Relaxed point defects in NaTl4In5Se10 (R-3m)

Each is one defect in a periodic cell, named by the atoms that it adds and removes. Nearby atoms may have rearranged, and its site needn't be the most stable one. Unless it was free, the lattice is the bulk crystal's, which may come from another functional.

Tl in place of one Se atom (In80Na16Se159Tl65, charge +1), relaxed in r2SCAN+rVV10:
320
Lattice="-16.0401 0 0 -8.02 -13.8911 0 -8.02 4.6304 37.4284" pbc="T T T"
Na -10.025 -10.417 -0.003
Na -6.016 -10.417 -0.003
Na -14.033 -3.474 -0.002
Na -2.006 -3.473 -0.003
Na -12.029 -0.001 -0.004
Na 0 -0.001 -0.001
Se -20.05 -11.572 1.882
Se -16.04 -11.571 1.881
Se -12.029 -11.571 1.881
Se -8.019 -11.57 1.889
Se -18.046 -8.098 1.882
Se -14.033 -8.098 1.885
Se -10.023 -8.096 1.889
Se -6.014 -8.095 1.891
Se -16.038 -4.626 1.884
Se -12.025 -4.626 1.891
Se -8.02 -4.629 1.889
Se -4.011 -4.626 1.891
Se -14.033 -1.154 1.888
Se -10.021 -1.153 1.888
Se -6.017 -1.153 1.887
Se -2.005 -1.155 1.889
In -22.057 -12.732 3.416
In -18.052 -12.731 3.415
In -14.038 -12.732 3.41
In -10.033 -12.732 3.418
In -20.054 -9.262 3.414
In -16.045 -9.261 3.411
In -12.031 -9.26 3.414
In -8.025 -9.258 3.421
In -18.047 -5.787 3.414
In -14.039 -5.786 3.416
In -10.024 -5.786 3.425
In -6.022 -5.783 3.426
In -16.044 -2.317 3.418
In -12.033 -2.314 3.42
In -8.022 -2.316 3.421
In -4.015 -2.314 3.423
Se -22.061 -10.42 4.949
Se -18.052 -10.418 4.945
Se -14.042 -10.419 4.94
Se -20.051 -6.951 4.947
Se -16.048 -6.951 4.946
Se -16.048 0 4.945
Se -12.036 -0.001 4.95
Se -8.026 0.01 4.945
Se -4.019 0.002 4.95
Se -10.035 -10.42 4.95
Se -12.04 -6.948 4.95
Se -8.024 -6.949 4.958
Se -18.051 -3.477 4.95
Se -14.042 -3.477 4.95
Se -10.03 -3.467 4.952
Se -6.022 -3.468 4.955
Tl -24.064 -11.573 7.205
Tl -20.047 -11.572 7.211
Tl -16.044 -11.566 7.206
Tl -12.043 -11.567 7.215
Tl -22.049 -8.103 7.223
Tl -18.043 -8.111 7.21
Tl -14.042 -8.109 7.201
Tl -10.035 -8.102 7.229
Tl -20.053 -4.638 7.22
Tl -16.041 -4.644 7.215
Tl -12.031 -4.637 7.221
Tl -8.024 -4.627 7.234
Tl -18.051 -1.157 7.199
Tl -14.04 -1.156 7.204
Tl -10.02 -1.146 7.218
Tl -6.025 -1.145 7.224
Se -24.06 -9.258 9.517
Se -20.041 -9.264 9.541
Se -12.042 -9.248 9.532
Se -22.059 -5.79 9.531
Se -18.061 -5.809 9.514
Se -14.02 -5.806 9.516
Se -10.023 -5.786 9.53
Se -20.057 -2.312 9.512
Se -16.046 -2.322 9.511
Se -12.024 -2.31 9.508
Se -8.022 -2.307 9.529
Se -18.054 1.159 9.512
Se -14.036 1.16 9.51
Se -10.017 1.178 9.541
Se -6.038 1.174 9.53
Se -16.036 -9.261 9.575
In -22.057 -10.415 11.031
In -10.041 -10.409 11.02
In -18.062 -3.497 11.01
In -14.029 -3.493 11.005
In -10.024 -3.474 11.05
In -6.024 -3.475 11.049
In -16.044 -0.003 11.015
In -12.024 0 11.018
In -4.036 0.002 11.014
In -18.045 -10.412 11.083
In -14.047 -10.407 11.085
In -16.043 -6.969 11.054
In -20.057 -6.949 11.059
In -12.028 -6.944 11.066
In -8.025 -6.943 11.052
In -8.024 0.001 11.066
Se -16.05 -4.68 12.53
Se -24.076 -11.59 12.568
Se -20.078 -11.596 12.585
Se -16.058 -11.593 12.629
Se -12.043 -11.582 12.568
Se -22.072 -8.113 12.58
Se -18.078 -8.108 12.624
Se -14.012 -8.092 12.65
Se -10.022 -8.112 12.579
Se -20.056 -4.628 12.576
Se -12.036 -4.621 12.573
Se -8.025 -4.63 12.588
Se -18.048 -1.167 12.561
Se -14.051 -1.173 12.56
Se -10.043 -1.163 12.577
Se -6.013 -1.164 12.579
Tl -16.038 -2.426 14.608
Tl -18.101 1.191 14.678
Tl -13.999 1.18 14.705
Tl -10.03 -5.787 14.846
Tl -24.063 -9.283 14.873
Tl -20.082 -9.288 14.876
Tl -11.987 -9.313 14.873
Tl -16.033 -9.243 14.876
Tl -22.056 -5.786 14.853
Tl -18.017 -5.711 14.878
Tl -14.068 -5.694 14.876
Tl -20.025 -2.301 14.879
Tl -12.058 -2.3 14.883
Tl -8.022 -2.313 14.853
Tl -10.077 1.145 14.881
Tl -5.956 1.145 14.882
Tl -16.096 -0.178 16.854
Se -20.031 -6.929 17.134
Se -12.038 -6.938 17.124
Se -8.01 0.018 17.141
Se -25.961 -10.511 17.225
Se -22.136 -10.498 17.225
Se -18.049 -10.416 17.154
Se -14.014 -10.417 17.154
Se -24.056 -6.954 17.155
Se -16.035 -6.911 17.152
Se -22.034 -3.457 17.164
Se -10.039 -3.457 17.156
Se -17.995 -3.31 17.231
Se -14.083 -3.305 17.221
Se -19.912 -0.035 17.234
Se -12.144 -0.021 17.232
In -20.051 -11.573 18.691
In -16.036 -11.567 18.686
In -22.044 -8.088 18.682
In -18.037 -8.094 18.681
In -14.034 -8.093 18.678
In -10.032 -8.09 18.676
In -20.061 -4.639 18.69
In -16.036 -4.6 18.689
In -12.027 -4.633 18.675
In -8.022 -4.629 18.702
In -10.009 -1.152 18.684
In -6.035 -1.155 18.687
In -20.034 2.309 18.685
In -24.056 -11.419 18.995
In -13.916 -1.217 19.033
In -18.188 -1.237 19.072
Se -20.056 -9.259 20.198
Se -16.036 -9.254 20.21
Se -12.021 -9.263 20.19
Se -22.054 -5.796 20.207
Se -18.051 -5.769 20.192
Se -14.029 -5.77 20.19
Se -10.036 -5.793 20.2
Se -8.026 -2.311 20.207
Se -6.005 1.149 20.198
Se -10.029 1.151 20.203
Se -24.062 -9.135 20.326
Se -20.179 -2.388 20.349
Se -11.925 -2.379 20.33
Se -14.036 1.178 20.349
Se -16.047 -2.343 20.393
Se -18.048 1.171 20.352
Tl -18.045 -10.421 22.525
Tl -14.023 -10.423 22.524
Tl -20.052 -6.937 22.527
Tl -16.036 -6.929 22.526
Tl -12.025 -6.941 22.516
Tl -8.014 -0.013 22.531
Tl -26.075 -10.385 22.606
Tl -22.033 -10.384 22.601
Tl -24.061 -6.863 22.622
Tl -22.136 -3.523 22.638
Tl -18.058 -3.507 22.622
Tl -14.013 -3.507 22.617
Tl -9.952 -3.52 22.624
Tl -20.075 0.006 22.611
Tl -16.036 0.007 22.596
Tl -11.996 0.005 22.598
Se -26.058 -8.08 24.843
Se -22.051 -8.082 24.844
Se -18.038 -8.098 24.808
Se -14.028 -8.102 24.809
Se -20.067 -4.641 24.847
Se -16.033 -4.629 24.829
Se -12.003 -4.643 24.846
Se -22.063 -1.172 24.841
Se -18.045 -1.161 24.835
Se -14.022 -1.161 24.834
Se -10.007 -1.169 24.84
Se -20.044 2.316 24.826
Se -16.031 2.327 24.834
Se -12.021 2.318 24.824
Se -8.01 2.311 24.809
Se -24.056 -4.632 24.945
In -16.036 -9.265 26.338
In -28.07 -9.262 26.359
In -24.057 -9.261 26.367
In -20.04 -9.262 26.359
In -26.071 -5.795 26.433
In -22.044 -5.796 26.429
In -18.04 -5.797 26.363
In -14.033 -5.797 26.362
In -24.059 -2.31 26.429
In -20.046 -2.319 26.37
In -16.037 -2.319 26.374
In -12.026 -2.32 26.368
In -22.054 1.157 26.36
In -18.042 1.157 26.371
In -14.027 1.156 26.37
In -10.018 1.158 26.358
Se -26.07 -10.424 27.884
Se -22.047 -10.423 27.882
Se -18.038 -10.422 27.872
Se -14.038 -10.421 27.871
Se -24.058 -6.974 27.932
Se -20.03 -6.964 27.898
Se -16.037 -6.959 27.874
Se -12.048 -6.964 27.9
Se -22.035 -3.467 27.932
Se -18.042 -3.485 27.885
Se -14.037 -3.484 27.885
Se -10.043 -3.466 27.935
Se -20.052 0 27.884
Se -16.039 -0.005 27.886
Se -12.024 0 27.884
Se -8.019 0.013 27.895
Tl -26.071 -8.115 30.213
Tl -22.04 -8.116 30.215
Tl -18.031 -8.115 30.207
Tl -14.043 -8.116 30.208
Tl -24.056 -4.634 30.205
Tl -20.033 -4.64 30.211
Tl -16.037 -4.643 30.19
Tl -12.04 -4.639 30.211
Tl -18.043 -1.164 30.195
Tl -14.029 -1.163 30.195
Tl -22.049 -1.149 30.213
Tl -10.023 -1.148 30.215
Tl -20.051 2.314 30.19
Tl -16.036 2.316 30.195
Tl -12.022 2.314 30.188
Tl -8.017 2.324 30.207
Se -28.066 -9.264 32.475
Se -24.05 -9.261 32.472
Se -20.035 -9.264 32.475
Se -16.03 -9.263 32.486
Se -26.059 -5.789 32.471
Se -22.044 -5.789 32.472
Se -18.031 -5.794 32.475
Se -14.03 -5.793 32.477
Se -24.051 -2.314 32.47
Se -20.041 -2.317 32.473
Se -16.031 -2.319 32.463
Se -12.02 -2.316 32.471
Se -22.048 1.164 32.476
Se -18.036 1.158 32.464
Se -14.025 1.158 32.463
Se -10.013 1.164 32.479
In -28.065 -6.95 34.003
In -20.041 -6.95 34.001
In -24.055 -6.946 34.003
In -16.035 -6.948 34.014
In -26.057 -3.475 34.002
In -22.051 -3.475 34.004
In -18.035 -3.477 34.002
In -14.032 -3.475 34.002
In -24.053 -0.002 34.003
In -20.043 0 34.002
In -16.033 -0.004 33.991
In -12.026 0 34.002
In -22.046 3.47 34.012
In -18.041 3.469 34.003
In -14.025 3.468 34.002
In -10.019 3.471 34.015
Se -30.075 -8.108 35.543
Se -26.064 -8.109 35.535
Se -22.055 -8.109 35.533
Se -18.044 -8.108 35.544
Se -28.071 -4.635 35.534
Se -24.06 -4.636 35.538
Se -20.049 -4.635 35.534
Se -16.039 -4.633 35.542
Se -26.067 -1.162 35.534
Se -22.052 -1.163 35.536
Se -18.044 -1.163 35.531
Se -14.037 -1.162 35.532
Se -24.059 2.307 35.543
Se -20.046 2.307 35.541
Se -16.04 2.308 35.531
Se -12.032 2.307 35.541
Na -26.067 -5.787 37.421
Na -22.055 -5.788 37.421
Na -24.061 -2.314 37.421
Na -20.049 -2.314 37.423
Na -16.041 -2.314 37.423
Na -12.033 -2.314 37.422
Na -18.044 1.157 37.424
Na -14.037 1.158 37.423
Na -16.04 4.63 37.421
Na -12.031 4.63 37.424

Tl in place of one Se atom (In80Na16Se159Tl65, charge +3), loosely relaxed in r2SCAN+rVV10:
320
Lattice="-16.0401 0 0 -8.02 -13.8911 0 -8.02 4.6304 37.4284" pbc="T T T"
Se -20.046 -11.568 1.897
Se -16.039 -11.572 1.9
Se -12.03 -11.568 1.894
Se -8.019 -11.568 1.895
Se -18.045 -8.097 1.901
Se -14.033 -8.097 1.899
Se -10.021 -8.092 1.903
Se -6.015 -8.092 1.903
Se -16.038 -4.628 1.894
Se -12.023 -4.625 1.903
Se -8.017 -4.625 1.916
Se -4.014 -4.624 1.903
Se -14.032 -1.153 1.896
Se -10.02 -1.156 1.904
Se -6.016 -1.158 1.905
Se -2.005 -1.153 1.894
In -22.058 -12.731 3.419
In -18.051 -12.733 3.423
In -14.035 -12.732 3.42
In -10.029 -12.731 3.418
In -20.056 -9.26 3.423
In -16.043 -9.259 3.422
In -12.031 -9.26 3.42
In -8.022 -9.258 3.427
In -18.049 -5.781 3.421
In -14.038 -5.783 3.42
In -10.026 -5.784 3.436
In -6.019 -5.785 3.437
In -16.044 -2.314 3.418
In -12.032 -2.313 3.428
In -8.023 -2.315 3.439
In -4.011 -2.312 3.429
Se -22.061 -10.422 4.962
Se -18.047 -10.416 4.966
Se -14.042 -10.418 4.964
Se -10.031 -10.421 4.959
Se -8.027 -6.954 4.982
Se -20.052 -6.947 4.961
Se -16.047 -6.947 4.963
Se -12.038 -6.948 4.96
Se -18.047 -3.471 4.962
Se -14.043 -3.471 4.96
Se -10.038 -3.47 4.983
Se -6.011 -3.467 4.983
Se -16.046 0.001 4.951
Se -12.039 0.002 4.962
Se -8.024 0.004 4.961
Se -4.014 0.004 4.961
Tl -24.063 -11.576 7.199
Tl -20.049 -11.569 7.205
Tl -16.038 -11.576 7.195
Tl -12.034 -11.569 7.207
Tl -22.044 -8.105 7.212
Tl -18.049 -8.095 7.195
Tl -14.035 -8.099 7.188
Tl -10.04 -8.106 7.214
Tl -20.037 -4.636 7.215
Tl -16.041 -4.631 7.206
Tl -12.043 -4.636 7.212
Tl -8.021 -4.628 7.229
Tl -18.046 -1.151 7.196
Tl -14.042 -1.151 7.198
Tl -10.023 -1.141 7.21
Tl -6.017 -1.137 7.215
Se -24.058 -9.246 9.525
Se -22.042 -5.786 9.536
Se -10.033 -5.788 9.537
Se -20.052 -2.311 9.528
Se -16.04 -2.322 9.542
Se -12.023 -2.311 9.521
Se -8.017 -2.297 9.535
Se -18.057 1.169 9.541
Se -14.023 1.17 9.54
Se -18.041 -12.696 9.577
Se -14.034 -12.692 9.587
Se -20.021 -9.268 9.581
Se -16.035 -9.253 9.568
Se -12.056 -9.266 9.585
Se -18.013 -5.801 9.588
Se -14.059 -5.801 9.582
In -22.053 -10.396 11.031
In -10.028 -10.397 11.028
In -8.02 -6.935 11.05
In -18.063 -3.48 11.035
In -14.02 -3.481 11.025
In -10.021 -3.472 11.048
In -6.021 -3.472 11.049
In -16.042 0.005 11.008
In -12.012 -0.003 11.028
In -4.029 -0.005 11.034
In -18.015 -10.398 11.079
In -14.062 -10.398 11.096
In -16.038 -6.974 11.094
In -20.057 -6.939 11.078
In -12.026 -6.937 11.08
In -8.021 -0.004 11.076
Se -24.065 -11.571 12.574
Se -16.048 -11.586 12.645
Se -22.065 -8.106 12.596
Se -18.059 -8.101 12.645
Se -10.022 -8.108 12.596
Se -20.054 -4.622 12.597
Se -12.035 -4.62 12.595
Se -8.024 -4.628 12.586
Se -18.05 -1.159 12.582
Se -14.037 -1.161 12.571
Se -10.036 -1.162 12.592
Se -6.013 -1.162 12.596
Se -20.118 -11.613 12.65
Se -11.97 -11.613 12.657
Se -14.03 -8.097 12.651
Se -16.045 -4.556 12.655
Tl -16.041 -2.332 14.606
Tl -18.061 1.169 14.61
Tl -14.022 1.168 14.599
Tl -20.072 -9.27 14.883
Tl -16.043 -9.262 14.905
Tl -12.007 -9.27 14.889
Tl -24.058 -9.242 14.873
Tl -22.064 -5.78 14.862
Tl -18.051 -5.764 14.883
Tl -14.032 -5.759 14.887
Tl -10.019 -5.78 14.855
Tl -20.068 -2.322 14.875
Tl -12.014 -2.32 14.872
Tl -8.02 -2.323 14.862
Tl -10.045 1.143 14.883
Tl -6.001 1.142 14.883
Tl -16.04 -0.009 16.906
Se -20.038 -6.95 17.142
Se -12.041 -6.951 17.131
Se -8.019 0.011 17.149
Se -25.999 -10.489 17.188
Se -22.117 -10.491 17.195
Se -18.049 -10.422 17.164
Se -14.028 -10.422 17.16
Se -24.058 -6.957 17.178
Se -16.038 -6.939 17.157
Se -22.041 -3.463 17.185
Se -10.034 -3.463 17.18
Se -18.013 -3.378 17.192
Se -14.064 -3.379 17.188
Se -19.953 -0.019 17.191
Se -12.124 -0.018 17.195
In -20.044 -11.575 18.693
In -16.041 -11.575 18.705
In -12.036 -11.574 18.685
In -22.039 -8.069 18.695
In -18.043 -8.107 18.7
In -14.04 -8.107 18.699
In -10.047 -8.071 18.687
In -20.075 -4.669 18.7
In -12.011 -4.667 18.689
In -24.062 -4.634 18.734
In -16.041 -4.64 18.684
In -9.987 -1.164 18.701
In -6.059 -1.163 18.702
In -24.061 -11.297 18.956
In -18.292 -1.301 18.962
In -13.79 -1.301 18.958
Se -20.078 -9.272 20.204
Se -16.045 -9.266 20.223
Se -12.011 -9.272 20.198
Se -22.057 -5.796 20.234
Se -18.053 -5.768 20.202
Se -14.033 -5.77 20.197
Se -10.036 -5.798 20.225
Se -8.025 -2.319 20.236
Se -16.042 -2.249 20.169
Se -17.983 1.118 20.169
Se -14.105 1.116 20.173
Se -10.047 1.134 20.209
Se -5.999 1.136 20.204
Se -24.066 -9.114 20.347
Se -11.906 -2.4 20.349
Se -20.181 -2.396 20.353
Tl -12.035 -6.952 22.546
Tl -20.043 -6.949 22.549
Tl -26.082 -10.431 22.606
Tl -22.034 -10.437 22.602
Tl -18.047 -10.422 22.557
Tl -14.029 -10.421 22.554
Tl -24.063 -6.868 22.647
Tl -16.037 -6.942 22.556
Tl -18.019 -3.485 22.61
Tl -14.051 -3.487 22.608
Tl -9.958 -3.518 22.647
Tl -20.043 0.024 22.609
Tl -16.04 -0.002 22.633
Tl -12.031 0.022 22.604
Tl -8.016 0.001 22.552
Tl -22.121 -3.516 22.65
Se -26.063 -8.109 24.811
Se -22.049 -8.111 24.806
Se -18.035 -8.105 24.814
Se -14.034 -8.106 24.816
Se -20.036 -4.628 24.809
Se -16.034 -4.634 24.83
Se -12.032 -4.631 24.81
Se -22.039 -1.154 24.81
Se -18.042 -1.159 24.833
Se -14.029 -1.161 24.828
Se -10.027 -1.155 24.807
Se -20.048 2.316 24.829
Se -16.035 2.318 24.829
Se -12.024 2.315 24.825
Se -8.014 2.32 24.812
Se -24.055 -4.63 24.88
In -28.075 -9.265 26.369
In -24.059 -9.264 26.369
In -20.041 -9.267 26.365
In -16.039 -9.266 26.362
In -26.072 -5.797 26.392
In -22.045 -5.795 26.385
In -18.039 -5.797 26.367
In -14.037 -5.798 26.369
In -24.056 -2.31 26.387
In -20.047 -2.32 26.373
In -16.037 -2.324 26.384
In -12.028 -2.321 26.368
In -22.057 1.16 26.366
In -18.047 1.159 26.382
In -14.029 1.156 26.38
In -10.021 1.161 26.364
Se -26.069 -10.417 27.88
Se -22.053 -10.419 27.876
Se -18.044 -10.424 27.879
Se -14.039 -10.425 27.88
Se -24.06 -6.962 27.882
Se -20.052 -6.954 27.865
Se -16.042 -6.956 27.879
Se -12.033 -6.953 27.874
Se -22.046 -3.473 27.884
Se -18.048 -3.484 27.881
Se -14.031 -3.485 27.879
Se -10.034 -3.473 27.882
Se -20.057 -0.005 27.878
Se -16.041 -0.006 27.878
Se -12.023 -0.007 27.876
Se -8.023 -0.007 27.867
Tl -26.064 -8.108 30.218
Tl -22.053 -8.11 30.217
Tl -18.043 -8.108 30.213
Tl -14.037 -8.109 30.215
Tl -24.058 -4.632 30.214
Tl -20.046 -4.635 30.216
Tl -16.038 -4.633 30.207
Tl -12.03 -4.634 30.217
Tl -22.052 -1.159 30.216
Tl -18.045 -1.162 30.21
Tl -14.033 -1.161 30.21
Tl -10.025 -1.16 30.217
Tl -20.049 2.313 30.208
Tl -16.039 2.313 30.21
Tl -12.028 2.312 30.207
Tl -8.02 2.312 30.213
Se -28.062 -9.261 32.469
Se -24.054 -9.261 32.471
Se -20.043 -9.262 32.469
Se -16.035 -9.262 32.466
Se -26.058 -5.788 32.47
Se -22.049 -5.787 32.469
Se -18.038 -5.789 32.469
Se -14.028 -5.788 32.469
Se -24.053 -2.316 32.468
Se -20.043 -2.316 32.471
Se -16.033 -2.313 32.469
Se -12.024 -2.316 32.471
Se -22.049 1.158 32.47
Se -18.037 1.157 32.469
Se -14.029 1.157 32.471
Se -10.019 1.157 32.469
In -28.067 -6.948 34.001
In -24.056 -6.947 34.004
In -20.046 -6.948 34
In -16.036 -6.946 34.002
In -26.059 -3.475 34.004
In -22.053 -3.475 34.004
In -18.037 -3.475 34.003
In -14.034 -3.475 34.003
In -24.057 -0.002 34.002
In -20.044 0 34.003
In -16.037 -0.002 34.002
In -12.027 -0.001 34.003
In -22.049 3.47 34.003
In -18.043 3.468 34.004
In -14.029 3.469 34.003
In -10.024 3.469 34.003
Se -30.078 -8.109 35.533
Se -26.066 -8.109 35.534
Se -22.057 -8.109 35.534
Se -18.046 -8.109 35.532
Se -28.072 -4.635 35.533
Se -24.062 -4.636 35.538
Se -20.052 -4.635 35.532
Se -16.041 -4.636 35.537
Se -26.068 -1.163 35.535
Se -22.055 -1.162 35.534
Se -18.047 -1.164 35.535
Se -14.036 -1.163 35.535
Se -24.061 2.311 35.532
Se -20.051 2.31 35.538
Se -16.041 2.31 35.536
Se -12.032 2.31 35.537
Na -16.041 -9.26 37.421
Na -26.066 -5.787 37.421
Na -22.057 -5.787 37.421
Na -18.046 -5.786 37.421
Na -14.037 -5.786 37.422
Na -24.061 -2.314 37.421
Na -20.05 -2.315 37.423
Na -16.04 -2.314 37.423
Na -12.032 -2.314 37.423
Na -22.055 1.158 37.423
Na -18.045 1.157 37.424
Na -14.036 1.158 37.423
Na -10.028 1.158 37.422
Na -20.05 4.63 37.423
Na -16.04 4.629 37.424
Na -12.032 4.63 37.422
